Relaxed structures from a DFT study of these cases:
- an O vacancy with 2 N in place of 2 O beside it near the interface of amorphous HfO2 on amorphous InGa3Zn2O8
- an O vacancy near the interface of amorphous HfO2 on amorphous InGa3Zn2O8

They can include metastable forms and reference structures, such as a clean host or a free molecule. Learned potentials proposed many of the starting structures, and made any amorphous part.

A periodic cell (Ga30Hf40In10N2O157Zn20, charge +4), relaxed in r2SCAN:
259
Lattice="11 0 0 0 11 0 0 0 25.96" pbc="T T T"
Ga 0.89 4.844 0.192
O 0.618 1.288 0.368
Ga 1.86 9.318 0.557
O 4.551 5.719 0.695
O 4.37 10.973 0.689
O 0.625 7.969 0.753
O 10.273 5.821 0.922
O 3.522 8.447 0.912
Zn 4.806 1.892 0.993
In 9.739 2.424 1.1
O 7.667 9.935 1.328
Zn 7.288 0.829 1.747
O 1.857 5.5 1.678
O 7.237 5.856 1.668
Zn 7.114 7.953 1.8
In 9.781 9.812 1.837
O 1.053 10.325 1.926
Zn 5.752 4.572 2.015
Ga 1.426 1.27 2.098
Ga 4.565 9.772 2.131
O 3.18 2.012 2.162
O 6.236 2.627 2.186
Ga 0.535 6.775 2.258
O 9.073 7.785 2.347
O 0.613 3.015 2.352
In 3.504 6.774 2.429
O 9.342 0.838 2.477
Ga 8.919 5.589 2.529
O 8.93 3.705 2.596
Zn 2.654 3.834 2.648
O 5.3 8.069 2.861
O 5.816 0.061 3.065
O 1.74 7.843 3.16
O 4.284 4.905 3.337
O 10.604 5.799 3.541
O 3.38 10.156 3.491
Zn 4.083 1.021 3.685
Zn 7.562 2.867 3.655
Ga 1.533 9.655 3.715
Ga 0.185 4.065 3.835
O 1.217 0.754 4.035
O 10.353 9.636 4.003
O 8.185 6.037 4.311
In 10.128 0.807 4.466
O 1.921 4.281 4.529
In 9.091 7.948 4.487
Ga 6.788 10.676 4.559
Ga 5.528 7.846 4.711
O 3.573 6.939 4.849
O 7.135 8.903 4.77
O 8.082 0.99 4.968
O 10.317 2.964 5.026
Ga 3.484 5.073 5.072
O 3.756 1.967 5.279
O 6.773 3.469 5.291
Ga 7.276 5.181 5.614
O 1.692 9.359 5.597
O 5.932 6.407 5.758
In 1.955 1.245 5.968
O 5.95 0.359 6.086
Ga 2.871 8.093 6.071
Zn 5.137 2.876 6.188
O 4.681 8.707 6.403
O 10.878 0.33 6.506
O 9.752 7.944 6.465
Zn 0.06 9.335 6.637
O 4.071 4.503 6.747
Ga 7.544 1.278 6.779
Ga 10.523 3.466 6.766
Ga 4.825 10.403 7.142
O 10.507 5.218 7.246
O 1.104 2.654 7.307
O 3.121 0.057 7.408
O 7.865 5.308 7.414
Zn 5.763 7.227 7.447
O 9.108 2.409 7.507
Ga 9.104 6.707 7.644
O 2.234 7.431 7.677
O 6.441 2.414 7.83
O 8.331 10.881 7.857
Ga 10.002 0.745 8.075
Zn 0.92 6.07 8.073
O 7.443 7.76 8.325
Ga 3.927 4.674 8.575
O 0.555 9.723 8.613
O 5.779 10.495 8.736
In 7.858 3.698 8.8
O 4.697 6.45 8.939
Ga 7.487 9.54 8.908
Ga 2.308 10.273 8.868
Zn 1.82 2.397 8.984
Zn 5.369 1.568 9.139
O 3.841 2.912 9.132
O 10.274 7.011 9.193
O 2.37 5.472 9.423
Ga 2.983 7.397 9.42
O 3.626 9.154 9.597
O 10.257 1.14 9.815
O 2.192 0.69 10.003
Ga 10.863 8.711 10.002
O 9.364 4.106 10.158
O 6.54 4.532 10.238
O 9.056 9.515 10.211
In 6.406 6.645 10.284
Ga 9.71 5.862 10.607
O 1.489 7.816 10.591
O 6.546 8.897 10.587
O 1.452 3.081 10.745
Ga 4.981 9.996 10.711
O 5.083 0.893 10.899
O 7.769 1.78 11.033
Ga 9.225 0.289 11.083
Ga 2 4.838 11.178
O 8.32 6.873 11.183
In 3.416 2.075 11.289
Zn 1.032 0.286 11.485
O 0.195 5.285 11.534
In 10.524 3.065 11.649
O 3.729 4.103 11.674
Ga 8.034 8.704 11.789
O 0.146 9.569 11.858
O 5.221 6.648 11.995
N 7.118 2.006 12.068
Zn 6.734 4.057 12.055
O 10.406 1.109 12.386
Ga 1.184 7.968 12.461
O 4.655 9.567 12.462
O 8.197 10.546 12.476
O 2.261 6.172 12.717
O 2.514 0.809 12.753
Ga 4.146 5.449 12.819
O 10.627 7.279 13.216
O 9.537 4.098 13.293
Zn 5.617 8.081 13.292
O 1.118 3.396 13.432
O 7.543 8.178 13.466
Zn 10.164 10.335 13.539
Hf 0.185 5.339 13.66
Zn 3.36 10.12 13.675
O 6.811 4.259 13.909
O 2.084 8.568 13.991
Hf 7.344 0.638 14.181
Hf 1.723 1.758 14.383
N 4.181 5.319 14.627
Zn 8.894 7.493 14.566
O 5.738 1.881 14.836
O 0.463 0.021 14.887
Hf 3.033 6.989 14.975
O 8.544 2.108 15.1
Hf 8.481 4.137 15.088
O 9.697 5.819 15.133
O 4.802 8.055 15.053
O 8.867 10.617 15.057
O 6.069 10.47 15.205
O 1.343 5.745 15.315
O 3.295 2.459 15.393
Hf 5.212 3.829 15.407
O 2.956 10.781 15.462
Hf 9.989 1.041 16.147
O 0.683 2.279 16.078
Hf 4.662 0.696 16.265
O 7.801 7.645 16.331
Hf 1.296 9.591 16.338
O 6.917 4.622 16.429
Hf 6.122 8.841 16.439
O 10.728 7.943 16.571
O 2.55 7.906 16.686
Hf 0.014 5.881 16.837
O 9.833 4.194 16.945
Hf 2.282 2.989 17.244
O 4.367 3.833 17.259
O 10.464 10.412 17.333
O 6.059 1.318 17.641
O 4.799 9.916 17.583
O 5.374 7.376 17.737
Hf 9.12 8.596 17.747
O 3.539 1.534 17.898
O 1.586 4.758 17.878
Hf 6.778 5.99 17.922
O 7.518 9.828 17.887
O 9.507 1.692 17.983
O 2.112 10.122 17.996
Hf 3.511 8.265 18.487
O 1.178 2.048 18.706
O 8.318 6.945 18.778
Hf 5.287 2.865 18.866
Hf 10.342 3.453 18.857
O 10.702 5.912 18.859
O 1.602 7.761 19.203
Hf 6.55 0.123 19.342
Hf 10.11 0.232 19.332
O 5.971 4.855 19.265
Hf 2.741 0.505 19.478
O 3.654 6.394 19.499
O 10.083 9 19.47
O 8.783 4.349 19.787
Hf 1.653 5.786 19.836
O 6.992 2.192 19.854
O 4.742 1.008 20.052
O 3.458 9.562 20.11
O 0.853 10.886 20.306
O 8.367 10.915 20.275
O 4.151 3.449 20.415
O 0.611 4.042 20.426
O 9.968 2.005 20.468
Hf 9.431 6.225 20.455
Hf 0.847 8.861 20.709
O 6.214 9.741 20.918
Hf 4.613 5.346 21.095
O 2.448 1.655 21.212
O 0.265 6.845 21.282
Hf 7.767 3.309 21.364
O 8.243 7.588 21.391
Hf 0.619 2.3 21.565
O 2.574 5.64 21.666
O 6.555 4.896 21.805
O 5.286 7.172 21.92
Hf 4.452 9.093 21.903
Hf 8.137 9.567 21.863
O 10.284 9.512 22.003
Hf 4.283 2.064 22.078
O 2.325 8.457 22.13
O 8.995 5.207 22.205
O 6.295 2.213 22.516
O 4.3 0.001 22.556
O 4.215 4.032 22.876
Hf 7.168 6.59 22.86
O 8.756 2.701 23.046
Hf 1.669 6.766 23.092
O 0.47 0.919 23.244
O 0.51 3.457 23.171
O 7.159 8.642 23.456
O 8.676 10.694 23.547
Hf 10.686 10.174 23.836
Hf 9.663 4.341 23.938
O 0.35 8.214 23.964
O 4.322 8.928 24.03
O 3.226 1.736 24.063
Hf 7.154 2.158 24.439
O 5.838 5.935 24.419
O 3.147 6.362 24.375
O 0.341 5.775 24.48
O 8.619 6.393 24.48
Hf 3.957 10.868 24.592
O 6.103 0.284 24.688
Hf 1.3 2.174 24.684
Hf 4.162 4.456 24.797
O 1.962 10.287 24.974
O 8.058 3.881 25.137
Hf 7.492 9.911 25.164
Hf 4.679 7.442 25.349
O 5.448 2.991 25.407
Hf 10.214 7.329 25.375
O 2.355 3.824 25.494
O 10.708 3.477 25.55
O 9.606 9.356 25.556
Zn 7.267 5.514 25.758
O 8.232 1.235 25.927
O 6.392 8.269 25.932

A periodic cell (Ga30Hf40In10N2O157Zn20, charge +4), relaxed in r2SCAN:
259
Lattice="11 0 0 0 11 0 0 0 25.96" pbc="T T T"
O 6.347 8.36 0.004
Ga 0.887 4.838 0.224
O 0.658 1.343 0.316
Ga 1.855 9.353 0.524
O 4.314 0.009 0.68
O 4.539 5.749 0.74
O 0.629 8.006 0.782
O 10.298 5.822 0.95
O 3.497 8.473 0.921
Zn 4.804 1.911 0.996
In 9.734 2.462 1.055
O 7.7 9.964 1.348
Zn 7.297 0.86 1.741
O 1.869 5.529 1.706
O 7.241 5.891 1.689
Zn 7.142 7.982 1.782
In 9.812 9.851 1.805
O 1.069 10.382 1.888
Zn 5.754 4.604 2.029
Ga 1.438 1.327 2.056
Ga 4.551 9.792 2.1
O 3.194 2.055 2.183
O 6.236 2.652 2.188
O 0.636 3.077 2.317
Ga 0.537 6.804 2.274
O 9.123 7.81 2.309
O 9.375 0.881 2.444
In 3.497 6.807 2.449
Ga 8.943 5.601 2.509
O 8.93 3.721 2.571
Zn 2.694 3.877 2.678
O 5.3 8.099 2.843
O 5.808 0.08 3.035
O 1.717 7.882 3.207
O 4.312 4.934 3.377
O 3.38 10.164 3.478
Zn 7.576 2.88 3.641
O 10.619 5.817 3.565
Zn 4.064 1.025 3.684
Ga 1.519 9.712 3.683
Ga 0.239 4.094 3.836
O 1.222 0.795 4.009
O 10.39 9.672 3.971
O 8.192 6.093 4.265
In 10.14 0.84 4.438
In 9.158 7.968 4.446
Ga 6.811 10.68 4.5
O 1.96 4.311 4.577
Ga 5.567 7.888 4.666
O 7.189 8.915 4.726
O 8.088 1.007 4.928
O 3.552 6.971 4.852
O 10.352 2.981 5
Ga 3.534 5.113 5.116
O 6.776 3.505 5.27
O 3.756 1.855 5.35
Ga 7.27 5.227 5.537
O 1.747 9.528 5.61
O 5.917 6.44 5.712
In 1.949 1.09 5.997
Ga 2.888 8.19 6.016
O 5.99 0.316 6.053
Zn 5.139 2.862 6.137
O 4.696 8.765 6.344
O 9.884 7.911 6.41
O 10.833 0.307 6.503
Ga 10.59 3.434 6.744
Zn 0.108 9.355 6.678
Ga 7.556 1.229 6.753
O 4.165 4.507 6.773
Ga 4.842 10.43 7.129
O 1.076 2.503 7.348
O 10.576 5.152 7.31
O 7.92 5.377 7.308
O 9.108 2.415 7.442
Zn 5.808 7.324 7.378
O 3.166 0.079 7.557
Ga 9.087 6.804 7.619
O 2.222 7.569 7.644
O 6.4 2.337 7.78
Zn 1.039 6.096 7.827
O 8.351 10.9 7.871
Ga 10.016 0.799 8.09
O 7.476 7.856 8.212
In 7.787 3.718 8.573
Ga 4.222 4.688 8.626
O 0.586 9.741 8.674
O 4.679 6.68 8.848
O 5.758 10.505 8.751
Ga 7.479 9.576 8.903
Zn 1.938 2.46 8.978
Ga 2.322 10.323 9.016
Zn 5.204 1.516 9.062
O 3.848 2.942 9.219
O 10.179 7.001 9.178
O 2.494 5.485 9.278
Ga 2.991 7.455 9.389
O 6.056 4.581 9.662
O 10.214 1.178 9.848
O 3.56 9.215 9.895
Ga 10.833 8.653 9.979
O 2.127 0.745 10.131
O 9.003 4.049 10.185
O 9.036 9.478 10.194
In 6.225 6.676 10.297
Ga 9.498 5.796 10.491
O 1.433 7.652 10.521
O 6.495 8.887 10.586
O 1.469 3.195 10.719
O 4.983 0.963 10.918
O 7.69 1.599 10.861
Ga 1.674 5.028 10.858
Ga 5.027 10.055 10.86
Ga 9.192 0.241 11.083
O 8.134 6.813 11.062
Zn 5.953 3.487 11.24
O 10.937 5.225 11.429
In 3.212 2.061 11.524
Zn 0.968 0.192 11.578
In 10.413 3.024 11.617
N 6.891 1.838 11.802
Ga 8.007 8.614 11.762
O 0.124 9.458 11.842
O 4.979 6.691 11.95
O 4.325 3.682 12.15
O 10.354 1.041 12.413
O 2.195 5.849 12.418
Ga 1.209 7.882 12.396
O 8.139 10.435 12.424
Ga 3.982 5.369 12.794
O 5.098 9.932 12.751
O 2.335 0.752 12.94
O 10.695 7.207 13.202
O 1.043 3.346 13.306
O 9.499 4.05 13.304
Zn 5.643 8.009 13.288
O 7.588 7.953 13.418
Hf 0.179 5.275 13.639
O 2.476 8.358 13.635
Zn 9.984 10.086 13.552
Zn 3.413 10.162 13.727
Hf 6.912 0.326 14.041
Hf 1.176 1.736 14.435
O 7.028 4.384 14.612
N 4.161 5.286 14.613
Zn 8.682 7.036 14.663
O 5.08 1.717 14.8
O 8.497 10.272 14.922
Hf 3.192 7.023 15.04
O 0.201 10.782 15.019
O 7.873 1.762 15.062
O 1.456 5.856 15.122
O 4.944 8.018 15.06
O 10.362 2.212 15.228
Hf 5.293 3.734 15.168
Hf 8.787 3.727 15.216
O 9.88 5.584 15.309
O 5.875 10.422 15.441
O 2.84 10.592 15.538
O 2.297 2.494 15.817
Hf 9.437 0.663 16.057
Hf 4.453 0.569 16.437
O 7.784 7.458 16.372
Hf 1.181 9.56 16.489
O 10.752 7.922 16.638
Hf 6.142 8.716 16.582
O 2.488 7.872 16.714
Hf 0.437 5.962 16.876
O 0.036 3.897 17.035
O 5.451 4.01 17.093
O 8.322 4.321 17.236
O 10.295 10.296 17.47
O 5.967 1.195 17.687
Hf 1.836 3.109 17.662
O 5.329 7.196 17.678
O 4.769 9.804 17.744
O 9.258 1.693 17.829
Hf 9.092 8.4 17.838
O 2.124 5.139 17.876
Hf 6.793 5.682 17.887
O 7.517 9.715 17.894
O 3.504 1.854 18.03
O 2.123 10.141 18.049
Hf 3.53 8.181 18.538
O 0.912 1.583 18.573
Hf 9.779 3.59 18.636
O 10.615 5.813 18.778
O 8.1 6.883 18.84
Hf 5.327 2.848 18.866
Hf 10.17 0.432 19.238
O 1.584 7.715 19.167
Hf 6.552 0.065 19.352
O 5.989 4.844 19.445
Hf 2.735 0.454 19.514
O 10.041 8.465 19.599
O 3.715 6.494 19.701
O 6.991 2.171 19.847
O 0.845 3.837 19.921
Hf 1.69 5.762 19.881
O 8.668 4.525 19.98
O 4.731 0.965 20.078
O 3.424 9.522 20.144
O 8.449 10.853 20.186
O 0.787 10.784 20.316
O 9.855 2.167 20.371
O 4.179 3.443 20.434
Hf 9.4 6.421 20.437
Hf 0.813 8.793 20.713
O 6.212 9.77 20.961
O 2.377 1.671 21.149
Hf 4.655 5.333 21.183
O 0.313 6.736 21.301
Hf 0.562 2.414 21.435
Hf 7.687 3.335 21.39
O 8.14 7.67 21.418
O 2.56 5.532 21.711
Hf 4.426 9.063 21.919
Hf 8.14 9.63 21.881
O 6.56 4.9 21.976
O 5.295 7.181 22.017
O 10.266 9.465 22.025
Hf 4.249 2.048 22.054
O 2.312 8.394 22.132
O 9.019 5.426 22.291
O 6.255 2.185 22.517
O 4.243 10.991 22.544
O 4.22 4.007 22.911
Hf 7.204 6.644 22.923
O 8.718 2.78 23.027
O 0.466 3.557 23.028
Hf 1.655 6.722 23.102
O 0.428 0.983 23.172
O 7.2 8.7 23.519
O 8.697 10.768 23.549
Hf 10.712 10.203 23.814
Hf 9.635 4.421 23.924
O 3.19 1.746 24.029
O 0.356 8.214 23.972
O 4.295 8.946 24.046
Hf 7.129 2.187 24.438
O 3.15 6.367 24.39
O 0.332 5.79 24.517
O 5.832 5.963 24.48
Hf 1.269 2.218 24.601
O 8.598 6.444 24.591
Hf 3.935 10.891 24.576
O 6.082 0.313 24.692
Hf 4.157 4.484 24.811
O 1.922 10.3 24.925
O 8.059 3.894 25.153
Hf 7.507 9.968 25.174
O 5.441 3.009 25.42
Hf 10.23 7.366 25.398
Hf 4.675 7.466 25.365
O 10.704 3.494 25.492
O 2.339 3.844 25.473
O 9.636 9.41 25.547
Zn 7.251 5.506 25.793
O 8.215 1.252 25.916

A periodic cell (Ga30Hf40In10N2O157Zn20, charge +4), relaxed in r2SCAN:
259
Lattice="11 0 0 0 11 0 0 0 25.96" pbc="T T T"
Ga 0.878 4.825 0.22
O 0.648 1.319 0.319
Ga 1.849 9.333 0.533
O 4.531 5.732 0.723
O 4.33 10.985 0.659
O 0.644 7.964 0.769
O 10.286 5.805 0.943
O 3.498 8.461 0.913
Zn 4.788 1.891 0.988
In 9.718 2.446 1.059
O 7.692 9.956 1.34
O 1.859 5.497 1.702
O 7.219 5.879 1.675
Zn 7.285 0.847 1.754
Zn 7.115 7.969 1.78
In 9.795 9.839 1.821
O 1.043 10.352 1.892
Zn 5.748 4.584 2.045
Ga 1.416 1.303 2.072
Ga 4.543 9.777 2.103
O 3.172 2.033 2.164
O 6.216 2.624 2.179
O 0.596 3.045 2.329
Ga 0.53 6.773 2.277
O 9.101 7.794 2.294
O 9.346 0.871 2.451
O 8.88 3.702 2.548
Ga 8.917 5.579 2.507
In 3.491 6.779 2.453
Zn 2.678 3.849 2.681
O 5.277 8.074 2.857
O 5.799 0.057 3.041
O 1.719 7.855 3.188
O 4.297 4.908 3.373
O 3.358 10.175 3.457
O 10.595 5.79 3.557
Zn 4.076 1.028 3.678
Zn 7.547 2.868 3.653
Ga 1.516 9.682 3.689
Ga 0.212 4.069 3.853
O 1.196 0.778 4.01
O 10.354 9.651 3.979
O 8.148 6.063 4.245
In 9.093 7.95 4.436
In 10.11 0.821 4.454
Ga 6.768 10.652 4.531
O 1.941 4.279 4.558
Ga 5.526 7.843 4.698
O 7.14 8.884 4.728
O 3.549 6.924 4.86
O 8.062 0.959 4.964
O 10.264 2.978 4.998
Ga 3.521 5.059 5.131
O 3.761 1.92 5.303
O 6.727 3.482 5.262
Ga 7.261 5.19 5.55
O 1.71 9.437 5.585
O 5.926 6.416 5.762
In 1.955 1.171 5.963
Ga 2.845 8.115 6.044
O 5.957 0.265 6.094
Zn 5.127 2.858 6.217
O 9.788 7.914 6.397
O 4.654 8.713 6.372
O 10.839 0.309 6.498
Zn 0.058 9.323 6.6
Ga 7.548 1.149 6.798
Ga 10.481 3.396 6.759
O 4.108 4.503 6.818
Ga 4.811 10.376 7.176
O 1.075 2.598 7.255
O 8.017 5.247 7.261
O 10.597 5.153 7.26
Zn 5.713 7.262 7.435
O 3.119 0.052 7.456
O 9.091 2.327 7.522
Ga 9.203 6.646 7.56
O 2.132 7.49 7.639
O 6.411 2.265 7.811
Zn 1.141 5.859 7.921
O 8.342 10.764 7.869
Ga 10.006 0.642 8.123
O 7.445 7.671 8.313
O 0.453 9.804 8.629
In 7.762 3.685 8.665
Ga 4.258 4.653 8.708
O 5.777 10.379 8.778
Zn 1.842 2.515 8.924
Ga 7.478 9.434 8.911
Ga 2.235 10.332 8.903
O 4.603 6.705 8.953
O 3.789 2.857 9.145
Zn 5.3 1.556 9.178
O 10.204 7.042 9.156
O 6.048 4.614 9.437
O 2.439 5.479 9.399
Ga 2.886 7.437 9.384
O 3.492 9.204 9.672
O 10.089 1.065 9.894
O 2.049 0.755 10.005
Ga 10.792 8.716 9.987
O 9.2 4.115 10.116
In 6.366 6.556 10.173
O 8.989 9.428 10.287
Ga 9.719 5.84 10.478
O 1.248 3.134 10.649
O 1.389 7.853 10.599
O 6.474 8.732 10.619
Ga 4.95 9.931 10.691
O 4.944 0.812 10.902
Ga 1.911 4.842 11.101
Ga 8.939 0.388 11.154
O 7.519 1.962 11.235
O 8.251 6.65 11.227
In 3.292 2.04 11.295
Zn 0.779 0.409 11.387
O 0.168 5.422 11.522
O 3.59 4.085 11.568
In 10.358 3.164 11.668
Ga 7.989 8.635 11.786
O 0.11 9.619 11.93
N 6.79 2.039 12.23
O 5.661 6.303 12.178
O 10.187 1.17 12.45
O 7.856 10.498 12.381
Ga 1.196 8.043 12.48
O 4.64 9.511 12.483
Ga 4.232 5.275 12.737
O 2.405 6.292 12.696
O 2.277 0.901 12.809
Zn 7.629 5.785 13.05
O 0.986 3.52 13.243
O 9.392 4.392 13.268
O 10.653 7.362 13.348
Zn 5.664 8.065 13.26
O 7.685 7.837 13.441
Zn 10.145 10.304 13.514
Zn 3.275 10.251 13.571
Hf 0.216 5.413 13.691
O 2.102 8.607 14.03
Hf 7.033 0.553 14.099
Hf 1.237 1.872 14.338
N 4.23 5.092 14.547
O 7.179 4.634 14.61
O 5.241 1.757 14.799
Hf 3.148 6.881 14.825
Zn 9.242 7.551 14.815
O 8.673 10.473 14.814
O 4.915 7.874 15.009
O 0.315 10.98 15.05
O 7.941 1.955 15.212
O 10.431 2.399 15.163
Hf 5.503 3.743 15.214
O 1.529 5.696 15.216
O 5.95 10.367 15.283
Hf 8.956 3.898 15.402
O 10.016 5.68 15.408
O 2.947 10.73 15.427
O 2.36 2.617 15.697
Hf 9.567 0.813 16.054
Hf 1.387 9.527 16.206
O 7.943 7.692 16.263
Hf 4.569 0.521 16.389
O 10.779 8.021 16.52
Hf 6.153 8.663 16.485
O 2.519 7.724 16.61
Hf 0.586 6.107 16.966
O 0.089 3.976 17.056
O 5.518 4.011 17.137
O 8.343 4.397 17.264
Hf 1.899 3.131 17.54
O 10.157 10.371 17.459
O 4.72 9.739 17.572
O 6.018 1.158 17.686
O 5.417 7.155 17.656
O 9.361 1.834 17.819
Hf 9.088 8.52 17.83
O 3.541 1.824 17.925
O 7.412 9.684 17.934
O 2.107 10.095 17.892
O 2.216 5.1 17.951
Hf 6.82 5.654 18.019
O 0.977 1.63 18.521
Hf 3.543 8.115 18.461
Hf 9.928 3.663 18.739
O 10.644 5.806 18.783
O 8.137 6.934 18.8
Hf 5.318 2.803 18.879
O 1.587 7.634 19.061
Hf 10.192 0.485 19.195
Hf 6.588 0.053 19.372
Hf 2.718 0.442 19.405
O 5.997 4.79 19.528
O 10.087 8.443 19.577
O 3.754 6.508 19.727
O 6.992 2.149 19.851
Hf 1.73 5.731 19.923
O 4.711 0.942 20.023
O 0.78 3.87 20.009
O 8.646 4.562 19.958
O 3.401 9.485 20.048
O 0.807 10.769 20.214
O 8.498 10.839 20.153
O 9.875 2.18 20.387
O 4.154 3.428 20.427
Hf 9.424 6.455 20.426
Hf 0.853 8.785 20.64
O 6.235 9.782 20.975
O 2.372 1.637 21.089
Hf 4.671 5.316 21.228
O 0.348 6.747 21.28
Hf 7.68 3.341 21.378
O 8.15 7.677 21.4
Hf 0.573 2.377 21.479
O 2.584 5.531 21.742
Hf 4.412 9.046 21.876
Hf 8.181 9.633 21.878
Hf 4.227 2.022 22.04
O 6.575 4.894 22.02
O 5.317 7.181 22.009
O 10.323 9.466 21.993
O 2.32 8.394 22.095
O 9.055 5.443 22.279
O 6.243 2.176 22.488
O 4.221 10.966 22.508
O 4.221 3.984 22.913
Hf 7.229 6.652 22.931
O 8.713 2.78 23.004
O 0.484 3.538 23.052
Hf 1.652 6.734 23.112
O 0.454 0.967 23.165
O 7.26 8.693 23.52
O 8.738 10.76 23.536
Hf 10.743 10.18 23.808
Hf 9.636 4.414 23.921
O 3.186 1.716 24.008
O 0.354 8.196 23.968
O 4.306 8.924 24.007
Hf 7.114 2.177 24.421
O 3.146 6.365 24.386
O 0.332 5.778 24.512
O 5.833 5.964 24.471
O 6.081 0.294 24.644
Hf 1.275 2.203 24.621
O 8.601 6.415 24.592
Hf 3.943 10.862 24.558
Hf 4.157 4.48 24.82
O 1.923 10.273 24.922
O 8.056 3.874 25.141
Hf 7.523 9.976 25.176
O 5.433 2.992 25.405
Hf 10.224 7.354 25.408
Hf 4.677 7.464 25.362
O 10.697 3.477 25.493
O 2.34 3.827 25.469
O 9.648 9.398 25.546
Zn 7.241 5.478 25.788
O 8.194 1.227 25.896
O 6.346 8.366 25.948
